Relaxed structures from a DFT study of these cases:
- trichloro(cyclopentadienyl)hafnium adsorbed on a full inhibitor layer of (dimethylamino)trimethylsilane (bound by SiMe3(NMe2) + H* → SiC3H9* + C2H7N; 2.5 per nm²) on amorphous HfO2 with 6.7 OH per nm²
- the reaction O-[C3H9Si]* + HfCpCl3 → O-Hf(C5H5)Cl2* + [C3H9Si]Cl (HfCpCl3 = trichloro(cyclopentadienyl)hafnium) at a full inhibitor layer of (dimethylamino)trimethylsilane (bound by SiMe3(NMe2) + H* → SiC3H9* + C2H7N; 2.5 per nm²) on amorphous HfO2 with 6.7 OH per nm²
- the reaction O-H* + HfCpCl3 → O-Hf(C5H5)Cl2* + HCl (HfCpCl3 = trichloro(cyclopentadienyl)hafnium) at a full inhibitor layer of (dimethylamino)trimethylsilane (bound by SiMe3(NMe2) + H* → SiC3H9* + C2H7N; 2.5 per nm²) on amorphous HfO2 with 6.7 OH per nm²
- the reaction O-H* + HfCpCl3 → O-HfCl3* + CpH (HfCpCl3 = trichloro(cyclopentadienyl)hafnium) at a full inhibitor layer of (dimethylamino)trimethylsilane (bound by SiMe3(NMe2) + H* → SiC3H9* + C2H7N; 2.5 per nm²) on amorphous HfO2 with 6.7 OH per nm²
- trichloro(cyclopentadienyl)hafnium adsorbed on a full inhibitor layer of (dimethylamino)trimethylsilane (bound by SiMe3(NMe2) + H* → SiC3H9* + C2H7N; 2.5 per nm²), less one molecule per cell, on amorphous HfO2 with 6.7 OH per nm²
- the reaction O-H* + HfCpCl3 → O-HfCl3* + CpH (HfCpCl3 = trichloro(cyclopentadienyl)hafnium) at a full inhibitor layer of (dimethylamino)trimethylsilane (bound by SiMe3(NMe2) + H* → SiC3H9* + C2H7N; 2.5 per nm²), less one molecule per cell, on amorphous HfO2 with 6.7 OH per nm²
- the reaction O-H* + HfCpCl3 → O-Hf(C5H5)Cl2* + HCl (HfCpCl3 = trichloro(cyclopentadienyl)hafnium) at a full inhibitor layer of (dimethylamino)trimethylsilane (bound by SiMe3(NMe2) + H* → SiC3H9* + C2H7N; 2.5 per nm²), less one molecule per cell, on amorphous HfO2 with 6.7 OH per nm²
- the reaction O-[C3H9Si]* + HfCpCl3 → O-Hf(C5H5)Cl2* + [C3H9Si]Cl (HfCpCl3 = trichloro(cyclopentadienyl)hafnium) at a full inhibitor layer of (dimethylamino)trimethylsilane (bound by SiMe3(NMe2) + H* → SiC3H9* + C2H7N; 2.5 per nm²), less one molecule per cell, on amorphous HfO2 with 6.7 OH per nm²

They can include metastable forms and reference structures, such as a clean host or a free molecule. Learned potentials proposed many of the starting structures, and made any amorphous part.

A slab (C9Cl3H37Hf29O63Si3), relaxed in r2SCAN+rVV10 with the first 49 atoms held:
144
Lattice="11.0452 0 0 -0.3012 10.8186 0 0 0 32.5" pbc="T T F"
H 3.936 6.808 6
O 4.147 7.473 6.655
H 0.503 1.544 7.021
H 2.618 3.776 7.005
O 1.034 0.885 7.479
O 1.971 3.436 7.627
H 6.892 8.544 7.691
O 1.544 9.102 7.869
O 9.528 8.735 8.066
Hf 3.057 7.979 8.209
H 4.377 10.627 8.22
O 2.018 6.307 8.3
O 4.565 9.685 8.312
O 6.901 8.257 8.61
Hf -0.088 9.996 8.559
O 10.165 4.413 8.75
Hf 2.333 1.742 8.914
O 4.261 1.958 8.916
Hf 1.026 4.792 8.981
H 6.879 6.044 8.958
O 9.872 0.572 9.287
O 6.962 5.309 9.578
O 7.571 2.533 9.751
Hf 8.725 8.243 9.782
O 1.72 0.124 9.932
Hf 5.617 9.168 10.042
O 1.548 3.061 10.13
Hf 8.717 4.309 10.109
O 3.958 7.954 10.117
Hf 5.618 2.347 10.356
O 9.403 6.454 10.389
O 10.53 9.066 10.431
O 5.564 0.263 10.567
Hf 8.797 1.012 10.78
O 7.66 9.826 10.836
O 0.983 5.385 10.872
O 5.046 4.194 10.951
O 6.887 7.56 10.973
O 9.74 2.813 11.216
Hf 6.206 5.764 11.69
O 1.466 8.172 11.661
Hf 0.733 10.249 11.7
Hf -0.152 6.857 11.828
Hf 0.517 3.438 11.92
O 7.726 4.499 11.956
O 4.279 2.079 12.061
O 6.846 1.814 12.203
Hf 3.387 7.977 12.179
O 5.192 9.052 12.168
O 9.941 0.168 12.271
O 0.974 1.479 12.327
O 4.176 6.116 12.34
Hf 5.173 0.308 12.642
O 10.292 5.043 12.6
O 2.791 10.177 12.563
Hf 7.389 8.712 12.742
Hf 4.044 3.976 12.807
O 9.412 8.096 12.777
O 2.084 3.925 13.155
O 6.754 6.898 13.468
O 6.684 10.46 13.512
Hf 7.483 3.137 13.596
O 5.805 4.312 13.61
O 0.443 9.908 13.726
O 0.375 6.879 13.93
Hf 10.771 1.058 13.982
O -0.085 3.146 14.197
O 8.842 1.724 14.311
O 2.999 8.097 14.255
O 4.457 0.119 14.537
Hf 10.211 5.154 14.584
Hf 10.143 8.608 14.74
O 8.275 4.683 14.834
O 7.976 8.789 14.811
Hf 2.256 10.078 14.756
H 5.787 4.884 14.943
O 1.575 1.236 15.026
O 6.486 1.877 14.954
O 3.899 2.882 15.048
O 3.213 5.246 15.043
Hf 1.843 3.307 15.116
Hf 7.894 0.141 15.178
Hf 7.407 6.709 15.368
Hf 1.874 6.819 15.398
O 9.622 10.538 15.392
O 9.45 6.847 15.614
O 0.751 5.016 15.789
O 5.848 5.334 15.874
O 0.997 8.643 15.858
Hf 4.89 1.423 16.013
O 3.124 10.777 16.68
Hf 4.116 4.768 16.77
O 6.545 7.798 16.766
O 6.709 0.286 16.934
O 2.476 3.441 17.192
H 10.88 1.579 17.278
H 8.696 2.441 17.3
O 2.796 6.405 17.26
H 5.848 7.565 17.382
O 5.14 2.978 17.488
H 2.849 10.462 17.546
H 1.24 0.581 17.568
H 7.625 4.831 17.605
H 6.047 3.103 17.789
H 9.37 10.026 17.792
C 0.625 1.367 18.001
H 8.007 6.461 18.201
H 8.047 8.933 18.231
C 8.371 2.123 18.297
H 10.749 4.431 18.258
Si 7.565 0.432 18.376
Si 1.599 2.871 18.504
C 7.717 5.452 18.5
C 8.525 9.886 18.47
O 4.802 5.74 18.62
H 7.685 2.881 18.677
H 0.141 0.957 18.893
H 9.239 2.169 18.955
Cl 4.308 9.012 18.983
C 0.394 4.175 19.065
H 8.544 5.047 19.089
Hf 3.091 7.027 19.088
Cl 0.945 8.026 19.253
H 0.851 5.103 19.405
H 3.44 1.579 19.516
H 8.933 9.826 19.483
Si 6.188 5.552 19.579
H 5.554 0.895 19.809
C 2.789 2.392 19.847
C 6.547 0.46 19.936
H 10.857 3.795 19.91
H 5.71 3.146 20.092
H 6.715 7.918 20.115
H 3.414 3.226 20.162
H 6.125 10.296 20.385
C 6.021 4.033 20.64
H 7.085 1.089 20.651
H 2.24 2.041 20.725
C 6.464 7.023 20.684
H 6.983 3.817 21.115
Cl 2.956 5.911 21.184
H 7.328 6.784 21.313
H 5.63 7.249 21.349
H 5.289 4.202 21.431

A slab (C9H38Hf28O63Si3), relaxed in r2SCAN+rVV10 with the first 49 atoms held:
141
Lattice="11.0452 0 0 -0.3012 10.8186 0 0 0 30" pbc="T T F"
H 3.936 6.808 6
O 4.147 7.473 6.655
H 0.503 1.544 7.021
H 2.618 3.776 7.005
O 1.034 0.885 7.479
O 1.971 3.436 7.627
H 6.892 8.544 7.691
O 1.544 9.102 7.87
O 9.528 8.735 8.066
Hf 3.057 7.979 8.209
H 4.377 10.627 8.22
O 2.018 6.307 8.3
O 4.565 9.685 8.312
O 6.901 8.257 8.61
Hf -0.088 9.996 8.559
O 10.165 4.413 8.75
Hf 2.333 1.742 8.914
O 4.261 1.958 8.916
Hf 1.026 4.792 8.981
H 6.879 6.044 8.958
O 9.872 0.572 9.287
O 6.962 5.309 9.578
O 7.571 2.533 9.751
Hf 8.725 8.243 9.782
O 1.72 0.124 9.932
Hf 5.617 9.168 10.042
O 1.548 3.061 10.13
Hf 8.717 4.309 10.109
O 3.958 7.954 10.117
Hf 5.618 2.347 10.356
O 9.403 6.454 10.389
O 10.53 9.066 10.431
O 5.564 0.263 10.567
Hf 8.797 1.012 10.78
O 7.66 9.826 10.836
O 0.983 5.385 10.872
O 5.046 4.194 10.951
O 6.887 7.56 10.973
O 9.74 2.813 11.216
Hf 6.206 5.764 11.69
O 1.466 8.172 11.661
Hf 0.733 10.249 11.7
Hf -0.152 6.857 11.828
Hf 0.517 3.438 11.92
O 7.726 4.499 11.956
O 4.279 2.079 12.061
O 6.846 1.814 12.203
Hf 3.387 7.977 12.179
O 5.192 9.052 12.168
O 9.968 0.183 12.262
O 0.998 1.495 12.35
O 4.184 6.126 12.351
Hf 5.168 0.303 12.64
O 10.29 5.047 12.603
O 2.786 10.195 12.566
Hf 7.385 8.706 12.745
Hf 4.04 3.955 12.817
O 9.403 8.108 12.794
O 2.069 4.017 13.152
O 6.755 6.888 13.471
O 6.711 10.472 13.472
Hf 7.491 3.149 13.579
O 5.809 4.309 13.605
O 0.442 9.913 13.732
O 0.368 6.89 13.933
Hf 10.793 1.073 13.998
O -0.054 3.167 14.217
O 2.993 8.104 14.239
O 8.863 1.75 14.294
O 4.509 0 14.557
Hf 10.225 5.165 14.591
O 3.855 2.778 14.811
O 8.294 4.681 14.828
Hf 10.135 8.608 14.753
O 7.927 8.782 14.848
Hf 2.249 10.077 14.76
O 6.495 1.878 14.955
H 5.797 4.79 15.004
Hf 7.902 0.164 15.14
O 1.56 1.239 15.078
Hf 1.872 3.361 15.114
O 3.216 5.226 15.15
Hf 7.392 6.671 15.363
Hf 1.908 6.822 15.385
O 9.616 10.538 15.398
O 9.433 6.85 15.627
O 0.753 5.052 15.827
Hf 4.826 1.463 15.913
O 5.901 5.24 15.918
O 0.985 8.645 15.87
O 3.088 10.809 16.688
O 6.702 0.14 16.842
H 6.327 8.538 16.815
O 6.442 7.585 16.858
Hf 4.192 4.886 16.952
O 2.569 3.472 17.169
O 2.949 6.638 17.203
H 10.47 2.898 17.292
H 2.755 0.127 17.398
H 0.3 1.358 17.372
O 5.133 2.938 17.416
H 6.051 3.063 17.68
C 0.068 2.274 17.923
H 3.034 7.161 18.003
H 7.583 4.477 18.067
H 9.142 10.115 18.107
H 8.108 8.679 18.18
H 8.249 2.173 18.445
Si 1.596 3.182 18.495
H 8.024 6.12 18.507
Si 6.796 10.792 18.457
H 0.603 5.439 18.613
C 8.277 9.667 18.608
O 4.786 5.463 18.748
H 10.525 1.994 18.801
C 7.662 5.17 18.91
H 4.866 9.293 18.874
C 7.609 1.631 19.147
H 4.792 0.165 19.232
H 2.675 1.091 19.348
C 1.134 4.788 19.311
C 5.256 10.209 19.321
H 6.759 2.263 19.399
H 8.431 4.78 19.582
C 2.542 2.117 19.698
H 2.02 5.316 19.672
H 8.543 9.539 19.661
Si 6.033 5.477 19.804
H 3.534 2.539 19.876
H 6.487 7.892 19.955
H 8.185 1.5 20.067
H 0.483 4.602 20.17
H 5.426 10.028 20.384
H 2.022 2.064 20.658
H 5.482 3.201 20.727
C 6.191 7.122 20.666
C 5.708 4.19 21.128
H 5.253 7.43 21.134
H 6.955 7.072 21.446
H 4.848 4.498 21.73
H 6.562 4.088 21.802

A slab (C14Cl2H42Hf29O63Si3), relaxed in r2SCAN+rVV10 with the first 49 atoms held:
153
Lattice="11.0452 0 0 -0.3012 10.8186 0 0 0 32.5" pbc="T T F"
H 3.936 6.808 6
O 4.147 7.473 6.655
H 0.503 1.544 7.021
H 2.618 3.776 7.005
O 1.034 0.885 7.479
O 1.971 3.436 7.627
H 6.892 8.544 7.691
O 1.544 9.102 7.869
O 9.528 8.735 8.066
Hf 3.057 7.979 8.209
H 4.377 10.627 8.22
O 2.018 6.307 8.3
O 4.565 9.685 8.312
O 6.901 8.257 8.61
Hf -0.088 9.996 8.559
O 10.165 4.413 8.75
Hf 2.333 1.742 8.914
O 4.261 1.958 8.916
Hf 1.026 4.792 8.981
H 6.879 6.044 8.958
O 9.872 0.572 9.287
O 6.962 5.309 9.578
O 7.571 2.533 9.751
Hf 8.725 8.243 9.782
O 1.72 0.124 9.932
Hf 5.617 9.168 10.042
O 1.548 3.061 10.13
Hf 8.717 4.309 10.109
O 3.958 7.954 10.117
Hf 5.618 2.347 10.356
O 9.403 6.454 10.389
O 10.53 9.066 10.431
O 5.564 0.263 10.567
Hf 8.797 1.012 10.78
O 7.66 9.826 10.836
O 0.983 5.385 10.872
O 5.046 4.194 10.951
O 6.887 7.56 10.973
O 9.74 2.813 11.216
Hf 6.206 5.764 11.69
O 1.466 8.172 11.661
Hf 0.733 10.249 11.7
Hf -0.152 6.857 11.828
Hf 0.517 3.438 11.92
O 7.726 4.499 11.956
O 4.279 2.079 12.061
O 6.846 1.814 12.203
Hf 3.387 7.977 12.179
O 5.192 9.052 12.168
O 9.966 0.178 12.262
O 0.995 1.494 12.335
O 4.183 6.129 12.346
Hf 5.179 0.307 12.633
O 10.287 5.046 12.606
O 2.789 10.184 12.571
Hf 7.384 8.712 12.742
Hf 4.038 3.953 12.807
O 9.408 8.106 12.777
O 2.068 4.031 13.154
O 6.762 6.899 13.473
O 6.695 10.472 13.491
Hf 7.476 3.159 13.595
O 5.8 4.325 13.606
O 0.45 9.916 13.725
O 0.368 6.884 13.944
Hf 10.789 1.069 13.986
O -0.058 3.155 14.209
O 8.854 1.751 14.281
O 2.986 8.098 14.264
O 4.496 0.076 14.535
Hf 10.208 5.161 14.592
Hf 10.134 8.613 14.73
Hf 2.266 10.086 14.742
O 3.855 2.809 14.777
O 8.279 4.679 14.842
O 7.954 8.798 14.822
O 1.604 1.238 15.028
O 6.501 1.893 15.011
H 5.746 4.879 14.998
Hf 1.864 3.344 15.098
Hf 7.898 0.171 15.154
O 3.218 5.259 15.167
Hf 7.386 6.731 15.381
Hf 1.87 6.822 15.435
O 9.621 10.547 15.377
O 9.438 6.86 15.624
O 0.742 5.025 15.816
Hf 4.792 1.513 15.924
O 5.831 5.347 15.903
O 0.976 8.658 15.851
O 3.412 0.052 16.732
O 6.458 7.715 16.805
O 6.774 0.123 16.919
Hf 4.12 4.939 16.936
H 6.335 8.661 16.924
H 8.72 2.38 17.128
O 2.6 3.4 17.148
H 10.918 1.641 17.21
H 1.252 0.57 17.422
O 5.186 3.082 17.374
H 6.137 3.252 17.386
O 2.685 6.497 17.371
H 3.399 10.248 17.419
H 7.593 4.942 17.633
H 9.4 9.96 17.785
C 0.669 1.351 17.898
H 1.212 9.369 17.85
C 8.393 2.117 18.14
H 7.984 6.564 18.238
H -0.057 7.058 18.185
Si 7.62 0.416 18.34
H -0.025 4.503 18.329
Si 1.732 2.766 18.447
H 7.677 2.875 18.463
C 7.683 5.558 18.531
H 8.15 8.916 18.482
C 8.612 9.905 18.539
O 4.728 5.834 18.723
H 0.186 0.934 18.788
H 9.256 2.23 18.799
C 1.128 8.846 18.786
Cl 4.456 8.944 18.901
C 0.454 7.615 18.959
C 0.603 4.078 19.115
H 8.496 5.128 19.124
Hf 2.898 7.165 19.25
H 3.548 1.377 19.372
H 9.094 9.987 19.518
H 1.166 4.88 19.588
Si 6.149 5.651 19.62
H 5.625 0.97 19.744
C 2.936 2.203 19.741
C 6.603 0.513 19.895
H -0.042 3.654 19.891
H 5.812 3.211 19.967
C 1.646 9.238 20.042
H 3.595 3.011 20.06
H 6.756 7.973 20.246
H 2.23 10.124 20.234
C 0.583 7.238 20.312
H 6.149 10.362 20.363
H 7.15 1.148 20.598
H 2.395 1.855 20.626
C 6.095 4.059 20.59
H 0.2 6.342 20.77
C 6.482 7.067 20.784
H 7.092 3.854 20.994
C 1.325 8.243 20.98
Cl 3.169 5.76 21.223
H 5.395 4.11 21.423
H 7.338 6.774 21.401
H 5.655 7.292 21.456
H 1.623 8.218 22.016

A slab (C11Cl2H34Hf29O63Si2), relaxed in r2SCAN+rVV10 with the first 49 atoms held:
141
Lattice="11.0452 0 0 -0.3012 10.8186 0 0 0 32.5" pbc="T T F"
H 3.936 6.808 6
O 4.147 7.473 6.655
H 0.503 1.544 7.021
H 2.618 3.776 7.005
O 1.034 0.885 7.479
O 1.971 3.436 7.627
H 6.892 8.544 7.691
O 1.544 9.102 7.869
O 9.528 8.735 8.066
Hf 3.057 7.979 8.209
H 4.377 10.627 8.22
O 2.018 6.307 8.3
O 4.565 9.685 8.312
O 6.901 8.257 8.61
Hf -0.088 9.996 8.559
O 10.165 4.413 8.75
Hf 2.333 1.742 8.914
O 4.261 1.958 8.916
Hf 1.026 4.792 8.981
H 6.879 6.044 8.958
O 9.872 0.572 9.287
O 6.962 5.309 9.578
O 7.571 2.533 9.751
Hf 8.725 8.243 9.782
O 1.72 0.124 9.932
Hf 5.617 9.168 10.042
O 1.548 3.061 10.13
Hf 8.717 4.309 10.109
O 3.958 7.954 10.117
Hf 5.618 2.347 10.356
O 9.403 6.454 10.389
O 10.53 9.066 10.431
O 5.564 0.263 10.567
Hf 8.797 1.012 10.78
O 7.66 9.826 10.836
O 0.983 5.385 10.872
O 5.046 4.194 10.951
O 6.887 7.56 10.973
O 9.74 2.813 11.216
Hf 6.206 5.764 11.69
O 1.466 8.172 11.661
Hf 0.733 10.249 11.7
Hf -0.152 6.857 11.828
Hf 0.517 3.438 11.92
O 7.726 4.499 11.956
O 4.279 2.079 12.061
O 6.846 1.814 12.203
Hf 3.387 7.977 12.179
O 5.192 9.052 12.168
O 9.963 0.184 12.266
O 0.995 1.492 12.352
O 4.205 6.133 12.36
Hf 5.164 0.305 12.635
O 10.287 5.04 12.604
O 2.79 10.194 12.563
Hf 7.399 8.698 12.738
Hf 4.038 3.959 12.842
O 9.401 8.124 12.792
O 2.063 3.989 13.118
O 6.736 10.466 13.449
O 6.812 6.858 13.475
Hf 7.491 3.163 13.578
O 5.81 4.312 13.651
O 0.453 9.918 13.726
O 0.369 6.894 13.917
Hf 10.801 1.077 13.999
O -0.047 3.175 14.237
O 3.023 8.101 14.237
O 8.873 1.779 14.297
O 4.234 10.783 14.549
Hf 10.264 5.196 14.592
O 3.831 2.689 14.727
Hf 10.179 8.603 14.75
O 8.284 4.758 14.808
Hf 2.261 10.064 14.753
O 7.913 8.755 14.891
O 6.515 1.864 14.976
H 5.772 4.918 14.996
O 3.24 5.11 15.037
Hf 7.905 0.172 15.109
O 1.562 1.223 15.082
Hf 1.881 3.347 15.091
Hf 7.428 6.693 15.357
O 9.611 10.533 15.375
Hf 2.014 6.819 15.459
O 9.458 6.867 15.619
O 0.801 5.072 15.828
O 0.999 8.64 15.848
Hf 4.805 1.461 15.888
O 5.861 5.405 15.909
O 5.891 7.958 16.476
H 5.945 8.93 16.574
H 4.971 7.678 16.68
O 3.136 10.774 16.687
O 6.379 10.812 16.793
Hf 4.126 4.962 16.913
O 3.229 6.734 17.036
O 2.595 3.472 17.157
H 8.5 2.282 17.288
O 5.211 2.994 17.276
H 6.149 3.214 17.301
H 10.787 2.09 17.405
H 2.585 10.779 17.474
H 1.01 0.912 17.647
C 0.514 1.769 18.109
H 9.146 10.011 18.077
Cl 8.04 6.054 18.219
Si 7.273 0.323 18.322
C 8.105 2.012 18.275
H 0.039 4.979 18.364
Si 1.7 3.142 18.533
H 7.433 2.814 18.581
H 7.914 8.859 18.617
C 8.276 9.881 18.729
O 4.855 5.299 18.812
H 0.009 1.418 19.012
H 8.95 2.036 18.964
C 0.803 4.677 19.083
H 1.496 5.517 19.196
H 5.261 1.313 19.252
H 4.845 10.366 19.305
C 5.814 0.395 19.464
H 3.219 1.567 19.722
H 8.618 9.996 19.762
C 2.849 2.58 19.886
Hf 6.269 5.89 19.865
H 3.709 3.25 19.956
H 0.322 4.513 20.052
H 6.098 0.398 20.519
H 6.16 2.861 20.49
H 8.651 3.894 20.469
Cl 5.687 8.094 20.462
H 2.328 2.587 20.848
C 6.499 3.731 21.03
C 7.809 4.271 21.027
C 5.693 4.554 21.855
C 7.814 5.416 21.859
H 8.658 6.068 22.033
H 4.639 4.415 22.05
C 6.511 5.59 22.371
H 6.183 6.395 23.01

A slab (C11Cl3H35Hf29O63Si2), relaxed in r2SCAN+rVV10 with the first 49 atoms held:
143
Lattice="11.0452 0 0 -0.3012 10.8186 0 0 0 30" pbc="T T F"
H 3.936 6.808 6
O 4.147 7.473 6.655
H 0.503 1.544 7.021
H 2.618 3.776 7.005
O 1.034 0.885 7.479
O 1.971 3.436 7.627
H 6.892 8.544 7.691
O 1.544 9.102 7.87
O 9.528 8.735 8.066
Hf 3.057 7.979 8.209
H 4.377 10.627 8.22
O 2.018 6.307 8.3
O 4.565 9.685 8.312
O 6.901 8.257 8.61
Hf -0.088 9.996 8.559
O 10.165 4.413 8.75
Hf 2.333 1.742 8.914
O 4.261 1.958 8.916
Hf 1.026 4.792 8.981
H 6.879 6.044 8.958
O 9.872 0.572 9.287
O 6.962 5.309 9.578
O 7.571 2.533 9.751
Hf 8.725 8.243 9.782
O 1.72 0.124 9.932
Hf 5.617 9.168 10.042
O 1.548 3.061 10.13
Hf 8.717 4.309 10.109
O 3.958 7.954 10.117
Hf 5.618 2.347 10.356
O 9.403 6.454 10.389
O 10.53 9.066 10.431
O 5.564 0.263 10.567
Hf 8.797 1.012 10.78
O 7.66 9.826 10.836
O 0.983 5.385 10.872
O 5.046 4.194 10.951
O 6.887 7.56 10.973
O 9.74 2.813 11.216
Hf 6.206 5.764 11.69
O 1.466 8.172 11.661
Hf 0.733 10.249 11.7
Hf -0.152 6.857 11.828
Hf 0.517 3.438 11.92
O 7.726 4.499 11.956
O 4.279 2.079 12.061
O 6.846 1.814 12.203
Hf 3.387 7.977 12.179
O 5.192 9.052 12.168
O 9.958 0.169 12.247
O 0.978 1.485 12.338
O 4.186 6.116 12.349
O 2.778 10.172 12.546
Hf 5.202 0.309 12.649
O 10.291 5.04 12.59
Hf 4.04 3.988 12.792
O 9.399 8.103 12.802
Hf 7.398 8.729 12.751
O 2.092 3.901 13.167
O 6.79 6.856 13.448
O 6.716 10.463 13.529
Hf 7.467 3.123 13.605
O 5.773 4.278 13.654
O 0.429 9.89 13.72
O 0.382 6.873 13.916
Hf 10.767 1.067 13.979
O -0.076 3.165 14.228
O 3.013 8.087 14.237
O 8.847 1.746 14.256
O 4.442 0.034 14.52
Hf 10.223 5.154 14.572
Hf 2.221 10.066 14.73
O 8.252 4.732 14.772
Hf 10.142 8.588 14.77
O 7.912 8.725 14.873
O 6.485 1.841 14.984
H 5.805 4.844 15.047
O 1.543 1.233 15.055
O 3.217 5.171 15.093
Hf 7.916 0.183 15.24
O 3.884 2.823 15.241
Hf 1.853 3.332 15.158
Hf 7.398 6.659 15.301
O 9.621 10.508 15.336
Hf 1.933 6.788 15.377
O 9.419 6.814 15.607
O 0.764 5.079 15.784
O 0.984 8.594 15.86
Hf 4.904 1.273 16.029
O 5.901 5.288 15.97
O 5.797 7.863 16.254
H 5.811 8.845 16.365
H 4.919 7.504 16.479
O 6.144 10.603 16.735
O 3.001 10.722 16.66
Hf 4.168 4.575 16.879
O 3.217 6.612 17.101
H 2.623 0.082 17.321
O 2.321 3.556 17.274
Cl 8.473 1.562 17.496
H 10.165 3.778 17.525
O 5.018 2.683 17.58
H 0.739 0.971 17.672
H 4.077 9.322 17.927
H 3.162 6.957 17.998
Cl 8.433 8.7 18.039
H 5.541 2.771 18.383
C 10.726 4.093 18.407
H 10.838 5.179 18.369
C 1.043 1.378 18.642
Si 1.318 3.223 18.572
O 4.804 5.143 18.691
H 7.852 5.096 18.743
Hf 6.955 10.46 18.661
C 4.632 9.457 18.84
H 1.937 0.853 18.997
H 5.725 7.557 19.077
H 0.238 1.141 19.343
H 10.111 3.834 19.274
H 4.378 0.73 19.384
C 5.501 8.541 19.452
H 7.601 6.637 19.562
C 4.648 10.656 19.597
C 7.483 5.56 19.665
H 6.704 2.616 19.85
Si 5.749 4.956 20.015
C 2.128 3.808 20.142
H 2.321 4.883 20.123
H 3.077 3.306 20.328
Cl 8.73 0.486 20.421
C 5.998 3.152 20.497
H 8.153 5.235 20.466
H 5.076 2.574 20.587
C 6.046 9.154 20.607
C 5.505 10.453 20.707
H 1.468 3.6 20.988
H 4.585 6.782 21.261
H 6.779 8.725 21.273
H 6.051 0.362 21.462
H 6.476 3.141 21.482
C 4.977 5.792 21.496
H 4.154 5.192 21.89
H 5.712 5.907 22.298

A slab (C11Cl3H35Hf29O63Si2), relaxed in r2SCAN+rVV10 with the first 49 atoms held:
143
Lattice="11.0452 0 0 -0.3012 10.8186 0 0 0 30" pbc="T T F"
H 3.936 6.808 6
O 4.147 7.473 6.655
H 0.503 1.544 7.021
H 2.618 3.776 7.005
O 1.034 0.885 7.479
O 1.971 3.436 7.627
H 6.892 8.544 7.691
O 1.544 9.102 7.87
O 9.528 8.735 8.066
Hf 3.057 7.979 8.209
H 4.377 10.627 8.22
O 2.018 6.307 8.3
O 4.565 9.685 8.312
O 6.901 8.257 8.61
Hf -0.088 9.996 8.559
O 10.165 4.413 8.75
Hf 2.333 1.742 8.914
O 4.261 1.958 8.916
Hf 1.026 4.792 8.981
H 6.879 6.044 8.958
O 9.872 0.572 9.287
O 6.962 5.309 9.578
O 7.571 2.533 9.751
Hf 8.725 8.243 9.782
O 1.72 0.124 9.932
Hf 5.617 9.168 10.042
O 1.548 3.061 10.13
Hf 8.717 4.309 10.109
O 3.958 7.954 10.117
Hf 5.618 2.347 10.356
O 9.403 6.454 10.389
O 10.53 9.066 10.431
O 5.564 0.263 10.567
Hf 8.797 1.012 10.78
O 7.66 9.826 10.836
O 0.983 5.385 10.872
O 5.046 4.194 10.951
O 6.887 7.56 10.973
O 9.74 2.813 11.216
Hf 6.206 5.764 11.69
O 1.466 8.172 11.661
Hf 0.733 10.249 11.7
Hf -0.152 6.857 11.828
Hf 0.517 3.438 11.92
O 7.726 4.499 11.956
O 4.279 2.079 12.061
O 6.846 1.814 12.203
Hf 3.387 7.977 12.179
O 5.192 9.052 12.168
O 9.992 0.177 12.243
O 1.012 1.504 12.349
O 4.188 6.128 12.351
Hf 5.195 0.304 12.644
O 10.285 5.048 12.609
O 2.787 10.175 12.567
Hf 7.393 8.714 12.746
Hf 4.026 3.958 12.796
O 9.414 8.106 12.792
O 2.054 4.063 13.149
O 6.759 6.901 13.479
O 6.718 10.464 13.504
Hf 7.45 3.153 13.599
O 5.779 4.325 13.638
O 0.45 9.905 13.729
O 0.372 6.875 13.943
Hf 10.792 1.078 13.981
O 8.85 1.765 14.214
O -0.06 3.166 14.214
O 2.993 8.078 14.247
O 4.48 0.022 14.538
Hf 10.21 5.156 14.596
O 3.816 2.79 14.678
Hf 2.25 10.054 14.749
O 8.26 4.717 14.822
Hf 10.149 8.61 14.754
O 7.966 8.78 14.84
O 6.446 1.803 15.01
H 5.755 4.933 15.037
O 1.577 1.245 15.061
Hf 1.849 3.365 15.094
Hf 7.943 0.19 15.176
O 3.201 5.196 15.214
Hf 7.422 6.738 15.372
Hf 1.896 6.81 15.396
O 9.643 10.549 15.358
O 9.452 6.848 15.636
O 0.741 5.022 15.847
Hf 4.675 1.53 15.854
O 5.856 5.397 15.948
O 0.994 8.633 15.876
O 3.127 10.774 16.673
O 6.567 7.818 16.866
H 6.444 9.478 16.945
O 6.617 10.476 16.941
Hf 4.181 4.867 16.992
O 2.703 3.281 17.119
O 2.934 6.63 17.229
Cl 8.379 2.02 17.301
O 5.284 2.987 17.287
H 6.243 3.12 17.268
H 10.92 1.883 17.525
H 5.992 7.435 17.535
H 2.633 10.748 17.496
H 1.042 0.593 17.611
H 2.902 7.139 18.044
C 0.678 1.473 18.14
Si 1.954 2.761 18.537
H 0.356 4.642 18.632
O 4.678 5.372 18.835
Cl 8.915 9.468 18.842
Hf 7.534 0.295 18.908
H 0.212 1.132 19.07
H 3.707 1.15 19.284
C 1.121 4.24 19.301
Cl 5.19 9.881 19.338
H 1.84 5.039 19.494
C 3.265 2.075 19.662
H 9.449 2.649 19.848
H 4.073 2.795 19.792
H 6.822 3.22 19.803
H 6.745 7.459 19.757
H 3.365 8.059 19.783
C 8.671 2.067 20.315
C 7.281 2.367 20.285
H 0.652 3.983 20.255
Si 4.769 6.035 20.336
H 2.84 1.855 20.646
H 7.22 5.964 20.566
H 2.422 6.811 20.623
C 6.472 6.762 20.552
C 3.399 7.296 20.563
C 8.842 0.867 21.026
C 6.607 1.351 20.99
H 5.541 1.277 21.128
H 9.776 0.354 21.19
C 7.567 0.404 21.421
H 6.552 7.303 21.499
H 3.546 7.84 21.5
H 5.239 3.942 21.634
H 3.509 4.306 21.619
C 4.505 4.749 21.669
H 7.055 10.303 21.945
H 4.6 5.231 22.646
